Relaxed structures from a DFT study of an O vacancy near the interface of Al2O3 on GaN(0001)

They can include metastable forms and reference structures, such as a clean host or a free molecule. Learned potentials proposed many of the starting structures, and made any amorphous part.

A periodic cell (Al104Ga150H8N150O157, charge +1, net moment 1 μB), relaxed in HSE06:
569
Lattice="11.037 11.47 0 -11.92 11.47 0 -0.3313 -0.3754 23.6772" pbc="T T T"
N 0.79 10.086 0.036
N -4.05 16.97 0.038
N 0.358 21.56 0.039
N 2.529 4.011 0.068
N -0.523 4.78 0.136
N -3.619 5.489 0.055
N -3.175 13.929 0.118
N 8.309 13.925 0.136
N 5.178 14.701 0.119
N 2.104 15.467 0.066
N -0.953 16.253 0.127
N 0.344 1.688 0.199
N 4.753 6.276 0.175
N -4.525 8.555 0.163
N 6.972 8.557 0.15
N -7.574 9.365 0.185
N 3.912 9.379 0.176
N -5.381 11.647 0.24
N 6.102 11.642 0.25
N -0.103 13.157 0.198
N 4.303 17.724 0.155
N 1.685 7.067 0.258
N -1.44 7.834 0.302
N -2.328 10.889 0.287
N 9.164 10.892 0.277
N 1.248 18.53 0.252
N -1.865 19.303 0.284
Ga -8.93 10.632 0.745
Ga 2.543 10.63 0.732
Ga 4.714 12.918 0.735
Ga -6.757 12.961 0.677
Ga -9.754 13.672 0.701
Ga 1.714 13.663 0.711
Ga -4.562 15.213 0.676
Ga -7.607 15.946 0.749
Ga -0.987 3.005 0.788
Ga 1.232 5.245 0.802
Ga -1.896 6.006 0.813
Ga -4.927 6.751 0.778
Ga 3.483 7.584 0.817
Ga 0.34 8.356 0.838
Ga -5.814 9.835 0.834
Ga 5.676 9.822 0.831
Ga -0.517 11.335 0.801
Ga -1.443 14.478 0.778
Ga 6.962 15.213 0.755
Ga 3.861 15.954 0.798
Ga 0.793 16.711 0.8
Ga -2.337 17.477 0.801
Ga -5.356 18.223 0.772
Ga 3.043 19.046 0.818
Ga -0.093 19.828 0.834
Ga -0.947 22.809 0.803
Ga -2.8 9.086 0.893
Ga 8.694 9.084 0.881
Ga -3.621 12.205 0.858
Ga 7.868 12.194 0.866
N 2.117 2.207 2.672
N -0.971 2.973 2.734
N 4.309 4.496 2.711
N 1.23 5.266 2.743
N -4.949 6.786 2.736
N 6.535 6.79 2.73
N -8.935 10.626 2.708
N 2.541 10.628 2.699
N -0.525 11.376 2.741
N -6.733 12.918 2.665
N 4.742 12.906 2.697
N 1.674 13.674 2.676
N -1.416 14.445 2.725
N -4.521 15.203 2.675
N 6.966 15.201 2.719
N 3.865 15.963 2.739
N 0.793 16.732 2.74
N -2.303 17.488 2.75
N -0.962 22.846 2.742
N -1.866 6.017 2.76
N 3.439 7.57 2.752
N 0.354 8.333 2.77
N -2.758 9.093 2.813
N 8.728 9.093 2.803
N -5.831 9.858 2.767
N 5.652 9.855 2.765
N -3.631 12.166 2.782
N 7.851 12.162 2.788
N 3 19.034 2.754
N -0.083 19.801 2.767
Ga -8.484 12.41 3.343
Ga -6.278 14.691 3.332
Ga 0.362 1.698 3.364
Ga 2.553 3.981 3.361
Ga -0.532 4.753 3.392
Ga -3.634 5.51 3.382
Ga 4.766 6.278 3.355
Ga 1.676 7.048 3.393
Ga -1.419 7.807 3.395
Ga -4.525 8.572 3.41
Ga 6.962 8.569 3.406
Ga -7.609 9.36 3.375
Ga 3.87 9.362 3.372
Ga 0.797 10.114 3.401
Ga -2.3 10.887 3.404
Ga 9.186 10.882 3.404
Ga 6.074 11.649 3.385
Ga -5.412 11.66 3.371
Ga 2.984 12.403 3.359
Ga -0.089 13.168 3.363
Ga 8.298 13.949 3.394
Ga -3.194 13.958 3.375
Ga 5.2 14.685 3.354
Ga 2.103 15.446 3.377
Ga -0.975 16.222 3.388
Ga -4.076 16.971 3.361
Ga 4.322 17.751 3.374
Ga 1.234 18.515 3.394
Ga -1.858 19.274 3.39
Ga 0.358 21.583 3.403
N 0.351 1.693 5.319
N 2.543 3.985 5.319
N -0.534 4.75 5.343
N -3.63 5.52 5.326
N 4.761 6.292 5.308
N 1.666 7.044 5.339
N -1.416 7.809 5.342
N 6.969 8.588 5.347
N -7.612 9.355 5.325
N 3.867 9.359 5.322
N 0.785 10.107 5.344
N -2.295 10.882 5.349
N 9.187 10.88 5.348
N -5.402 11.652 5.319
N 6.079 11.651 5.328
N -8.494 12.406 5.302
N 2.98 12.406 5.311
N -0.094 13.162 5.319
N -3.18 13.94 5.33
N 8.302 13.939 5.341
N -6.276 14.696 5.293
N 5.201 14.694 5.306
N 2.097 15.451 5.329
N -0.976 16.219 5.34
N -4.069 16.987 5.312
N 4.317 17.76 5.322
N 1.224 18.51 5.341
N -1.856 19.277 5.339
N 0.345 21.574 5.344
N -4.515 8.588 5.351
Ga 4.318 4.502 5.924
Ga 6.532 6.795 5.949
Ga 3.434 7.568 5.949
Ga -6.732 12.92 5.948
Ga 3.872 15.969 5.935
Ga -0.085 -0.085 5.992
Ga 2.108 2.202 5.973
Ga -0.965 2.964 5.981
Ga 1.228 5.262 5.986
Ga -1.865 6.025 5.97
Ga -4.949 6.798 5.961
Ga -8.048 7.568 5.957
Ga 0.346 8.322 5.986
Ga -2.735 9.092 5.975
Ga 8.748 9.09 5.975
Ga -5.846 9.872 5.963
Ga 5.635 9.867 5.962
Ga -8.933 10.629 5.974
Ga 2.544 10.627 5.978
Ga -0.53 11.385 5.993
Ga 7.851 12.149 5.97
Ga -3.634 12.152 5.966
Ga 4.744 12.916 5.957
Ga 1.659 13.669 5.983
Ga -1.412 14.433 5.98
Ga -4.514 15.209 5.953
Ga 6.966 15.208 5.96
Ga 0.782 16.731 5.991
Ga -2.309 17.494 5.966
Ga -0.096 19.79 5.986
N 2.098 2.201 7.933
N -0.961 2.955 7.938
N -4.068 3.74 7.907
N 4.315 4.514 7.869
N -1.872 6.021 7.917
N -4.942 6.814 7.902
N 6.542 6.816 7.893
N -8.055 7.572 7.904
N 3.427 7.576 7.899
N 0.348 8.313 7.939
N -2.718 9.09 7.924
N -5.85 9.885 7.91
N 5.632 9.882 7.907
N -8.947 10.627 7.922
N 2.531 10.63 7.924
N -11.995 11.374 7.945
N -0.518 11.374 7.949
N -3.633 12.139 7.92
N 7.853 12.141 7.919
N -6.746 12.923 7.894
N 4.73 12.921 7.901
N 1.651 13.668 7.941
N -1.403 14.42 7.94
N -4.509 15.211 7.903
N 3.868 15.98 7.876
N -2.314 17.491 7.916
N -0.096 19.783 7.939
N -3.155 20.562 7.924
N 1.218 5.262 7.955
N 0.772 16.73 7.961
Ga -2.741 2.455 8.54
Ga 2.572 3.982 8.534
Ga -6.715 6.298 8.492
Ga 4.77 6.303 8.486
Ga -4.505 8.619 8.516
Ga 6.979 8.617 8.513
Ga -7.618 9.362 8.54
Ga 3.863 9.366 8.536
Ga -3.186 13.923 8.537
Ga -6.289 14.704 8.505
Ga 5.19 14.704 8.509
Ga 2.125 15.448 8.543
Ga 0.346 1.67 8.617
Ga -0.572 4.75 8.573
Ga -3.637 5.529 8.555
Ga 1.679 7.056 8.571
Ga -1.414 7.79 8.578
Ga -10.69 10.084 8.61
Ga 0.789 10.083 8.61
Ga -2.288 10.879 8.575
Ga 9.195 10.88 8.576
Ga -5.416 11.676 8.564
Ga 6.071 11.675 8.553
Ga -8.496 12.4 8.576
Ga 2.979 12.4 8.586
Ga -0.097 13.137 8.63
Ga -1.019 16.217 8.577
Ga -4.079 17 8.555
Ga 1.232 18.526 8.574
Ga -1.855 19.258 8.583
N -6.704 6.315 10.415
N 4.784 6.327 10.409
N -4.497 8.668 10.448
N 6.991 8.672 10.445
N -6.295 14.724 10.434
N 5.185 14.727 10.437
N -2.738 2.463 10.476
N 2.602 3.981 10.495
N -0.601 4.748 10.547
N -3.666 5.534 10.516
N -1.41 7.756 10.528
N -7.631 9.371 10.48
N 3.852 9.384 10.476
N -2.266 10.883 10.522
N 9.218 10.892 10.523
N -5.451 11.726 10.52
N 6.048 11.727 10.498
N -8.523 12.392 10.531
N 2.954 12.398 10.543
N -3.185 13.926 10.473
N 2.152 15.447 10.503
N -4.11 17.006 10.519
N -1.853 19.225 10.538
N 0.338 1.64 10.608
N 1.703 7.029 10.557
N -10.68 10.021 10.575
N 0.803 10.018 10.574
N -0.102 13.101 10.629
N -1.049 16.213 10.552
N 1.251 18.501 10.557
Ga -4.089 3.722 11.05
Ga 1.224 5.216 10.998
Ga 5.633 9.93 11.048
Ga -4.532 15.191 11.041
Ga 0.776 16.689 10.997
Ga -1.002 2.935 11.133
Ga 4.377 4.565 11.064
Ga -4.972 6.869 11.057
Ga 6.513 6.879 11.071
Ga -7.995 7.583 11.083
Ga 3.494 7.596 11.077
Ga -2.71 9.106 11.083
Ga 8.776 9.116 11.088
Ga -5.856 9.922 11.065
Ga -1.452 14.398 11.137
Ga 3.926 16.024 11.073
Ga 2.117 2.213 11.162
Ga 0.338 8.234 11.24
Ga -8.943 10.611 11.202
Ga 2.535 10.615 11.209
Ga -3.645 12.142 11.164
Ga 7.841 12.149 11.166
Ga -6.797 13.005 11.184
Ga 4.704 12.992 11.164
Ga 1.674 13.686 11.198
Ga -0.105 19.71 11.248
Ga -1.943 6.024 11.255
Ga -11.988 11.279 11.289
Ga -0.515 11.261 11.291
Ga -2.389 17.493 11.266
H -3.601 12.096 12.701
H 7.884 12.116 12.707
O 1.095 5.009 12.831
O -4.911 7.365 12.828
O 6.597 7.412 12.834
O 0.651 16.516 12.831
O -7.613 7.49 12.889
O 3.906 7.544 12.877
O -2.42 8.941 12.91
O -6.165 9.973 12.881
O 5.34 10.027 12.862
O 4.353 13.388 12.948
O -4.615 14.84 12.865
O 6.874 14.84 12.876
O 4.294 16.224 12.93
O -7.131 16.281 12.908
O -2.829 20.456 12.922
O 1.842 2.418 12.998
O -7.216 13.488 12.959
O 1.396 13.951 13.037
O -1.067 3.008 13.078
O -2.442 6.131 13.117
O 0.22 7.828 13.14
O -0.253 10.664 13.085
O -8.921 10.835 13.086
O 2.549 10.836 13.106
O -1.535 14.482 13.075
O -2.884 17.62 13.132
O -0.682 22.212 13.094
O -0.21 19.344 13.165
Al -3.358 7.657 13.65
Al -6.31 14.816 13.746
Al 5.157 14.768 13.745
Al -3.761 19.165 13.657
Al 0.557 3.544 13.763
Al -6.197 8.36 13.797
Al 5.315 8.424 13.798
Al 0.059 15.072 13.769
Al -2.738 2.917 13.873
Al 4.065 6.107 13.894
Al 0.857 6.371 13.919
Al 4.177 10.93 13.919
Al -3.209 14.378 13.882
Al 3.566 17.527 13.919
Al 0.384 17.86 13.933
Al -7.33 10.855 13.954
Al -0.923 9.167 14.055
Al -1.335 20.709 14.062
Al 1.11 11.064 14.313
Al -10.343 11.172 14.303
Al -8.979 13.853 14.416
Al 2.389 13.859 14.518
O 2.459 6.197 14.72
O -3.283 12.792 14.716
O -4.536 8.611 14.838
O 6.989 8.644 14.847
O 8.226 12.823 14.752
O -0.736 16.71 14.823
O 1.968 17.668 14.774
O -0.266 5.286 14.859
Al -2.108 5.746 14.876
Al -2.589 17.218 14.909
O -7.24 9.39 14.983
O 4.289 9.468 14.966
O -6.389 11.935 14.981
O 5.115 11.963 14.998
O 3.667 15.038 15.026
O -7.766 15.078 14.994
O -6.401 6.833 15.056
O 5.085 6.9 15.067
O -1.849 7.627 15.083
O -0.053 12.208 15.142
O -2.268 19.106 15.104
O 0.436 0.808 15.199
O -2.494 4.043 15.167
O 0.678 9.547 15.235
O -2.067 10.221 15.192
O 9.468 10.286 15.226
O -8.854 12.215 15.193
O 2.612 12.226 15.242
O -5.249 14.449 15.213
O 6.215 14.472 15.23
O -2.946 15.496 15.177
O 0.278 21.13 15.231
O 1.435 3.138 15.295
Al -1.813 11.939 15.325
O 0.877 14.59 15.348
Al 9.727 12.019 15.383
O -3.918 5.973 15.649
Al -4.906 12.644 15.566
Al 6.603 12.664 15.578
O -4.399 17.419 15.658
Al -3.556 9.643 15.914
Al 7.992 9.655 15.932
Al -4.996 7.316 16.112
Al 6.521 7.348 16.118
Al -3.99 4.256 16.26
Al -4.46 15.695 16.287
Al 2.505 6.53 16.451
O -4.234 11.101 16.535
O 7.267 11.105 16.545
Al -7.426 12.313 16.482
Al 4.092 12.314 16.471
Al 0.096 13.409 16.546
Al 1.947 17.952 16.521
Al 0.674 2.063 16.616
Al -0.63 16.497 16.622
Al -0.099 5.21 16.653
Al -7.434 9.144 16.671
Al 4.113 9.196 16.651
Al -7.588 15.429 16.722
Al 3.925 15.443 16.742
O -1.131 1.586 16.803
O 0.785 6.724 16.787
O 2.677 8.228 16.816
O -1.643 12.901 16.789
O -8.932 8.213 16.856
Al 0.937 8.859 16.86
Al 0.534 20.63 16.89
O -1.707 5.886 17.008
Al -1.913 7.649 16.962
O -2.205 17.289 16.95
O 0.295 17.89 16.954
Al -2.288 19.078 17.019
O -3.55 8.288 17.072
O 7.992 8.292 17.074
O -5.781 12.903 17.181
O 5.723 12.923 17.193
O -6.177 8.037 17.348
O -8.106 13.837 17.288
O 3.409 13.838 17.317
O 5.502 16.049 17.341
O 3.203 5.221 17.394
O 5.366 8.096 17.353
O -7.516 10.752 17.446
O -6.007 15.987 17.365
O 2.789 16.679 17.424
O -1.14 20.375 17.435
O 0.152 3.693 17.485
O -0.767 8.886 17.452
O 3.99 10.784 17.468
O -0.476 14.98 17.506
O -2.969 3.879 17.774
O -3.415 15.282 17.771
Al -1.972 2.481 18.026
O 0.987 12.721 18.006
Al -2.365 13.912 18.014
Al -4.786 11.834 18.058
Al 6.702 11.829 18.06
O -10.426 12.915 18.139
O 1.522 9.748 18.448
O -9.925 9.888 18.478
Al -2.389 5.411 18.72
O -3.432 12.644 18.744
O 8.048 12.659 18.742
Al 2.401 13.567 18.671
Al -2.873 16.832 18.686
Al -8.607 13.805 18.98
O -2.225 18.684 18.984
O -1.802 7.253 19.093
Al -6.42 7.691 19.069
Al 5.08 7.697 19.058
Al -1.267 9.229 19.149
Al -1.643 20.8 19.109
O -5.596 10.809 19.241
Al 1.032 11.299 19.197
Al -10.389 11.484 19.209
Al -6.03 16.115 19.191
Al 5.529 16.18 19.164
Al -7.412 10.66 19.347
O 5.905 10.809 19.252
O -0.674 10.964 19.329
O 1.674 15.069 19.302
Al 2.482 16.773 19.339
O -1.075 22.521 19.299
Al 0.332 3.495 19.352
O 2.162 3.691 19.39
Al 2.934 5.335 19.377
O -6.817 6.01 19.432
O 4.648 6.027 19.394
O 1.652 6.637 19.444
O -7.749 8.817 19.413
O 3.749 8.823 19.434
O -2.836 10.114 19.379
O 8.686 10.139 19.365
Al 4.082 10.662 19.351
Al -0.19 14.959 19.405
O -1.229 16.431 19.439
O -0.929 2.246 19.46
O -0.759 4.985 19.454
O -1.347 13.63 19.487
O 1.236 18.103 19.465
O -8.534 12.085 19.597
O 2.846 12.062 19.562
Al 1.488 19.92 19.642
O -3.909 5.26 19.737
Al 1.943 8.427 19.663
Al -2.089 11.939 19.681
Al 9.424 12.003 19.675
O -7.103 14.753 19.677
O -4.387 16.676 19.702
Al -0.643 18.14 19.795
Al -0.207 6.675 19.874
O 6.499 8.112 19.944
Al -4.406 9.71 19.893
Al 7.115 9.702 19.872
O -5.005 8.113 19.953
O 0.11 8.497 20.128
O -0.333 19.974 20.059
O -10.345 11.202 21.139
O 1.135 11.172 21.134
O 2.615 16.575 21.246
O 0.534 3.628 21.303
O 3.051 5.161 21.304
O -7.517 10.619 21.315
O 3.968 10.65 21.292
O 0.119 15.108 21.299
O -2.615 12.097 21.414
O 8.884 12.118 21.409
O 6.28 13.547 21.393
O -5.18 13.586 21.352
O 2.05 8.648 21.474
O -9.451 8.654 21.463
O 3.126 13.805 21.53
O -6.114 16.261 21.535
O -1.133 17.788 21.543
O -2.523 3.849 21.596
O -0.715 6.305 21.593
O 7.248 9.768 21.639
O -8.507 13.761 21.551
Al -6.676 14.427 21.564
O -2.941 15.331 21.585
O 5.34 16.168 21.553
Al -3.876 5.125 21.679
O -6.666 7.63 21.745
O 4.837 7.655 21.745
O -1.481 9.253 21.748
O -4.27 9.768 21.658
Al -8.757 11.934 21.681
Al 2.73 11.945 21.653
Al -4.313 16.602 21.651
O -3.892 18.394 21.722
O -1.882 20.739 21.736
Al 2.24 3.655 21.845
O -3.488 6.918 21.758
Al 0.469 9.574 21.771
Al 0.038 21.075 21.771
Al -0.87 4.505 21.933
Al -4.866 8.075 21.907
Al 6.64 8.074 21.89
Al -3.571 13.611 21.911
Al 7.912 13.604 21.931
Al 4.878 14.379 21.909
Al 1.834 15.1 21.856
Al -1.301 15.997 21.93
Al 4.483 5.91 21.995
Al -7.828 9.005 22.008
Al 3.673 9.02 21.996
Al 4.026 17.351 21.964
Al -2.733 10.475 22.148
Al 8.775 10.484 22.136
Al -2.283 18.997 22.136
Al -1.874 7.521 22.156
H -0.011 1.296 22.857
H 1.351 6.717 22.917
H -5.673 11.237 22.899
H 5.803 11.245 22.908
H -0.46 12.757 22.857
H 0.907 18.187 22.911
N 2.657 11.998 23.635
N -8.823 11.986 23.653
N -6.657 14.343 23.655
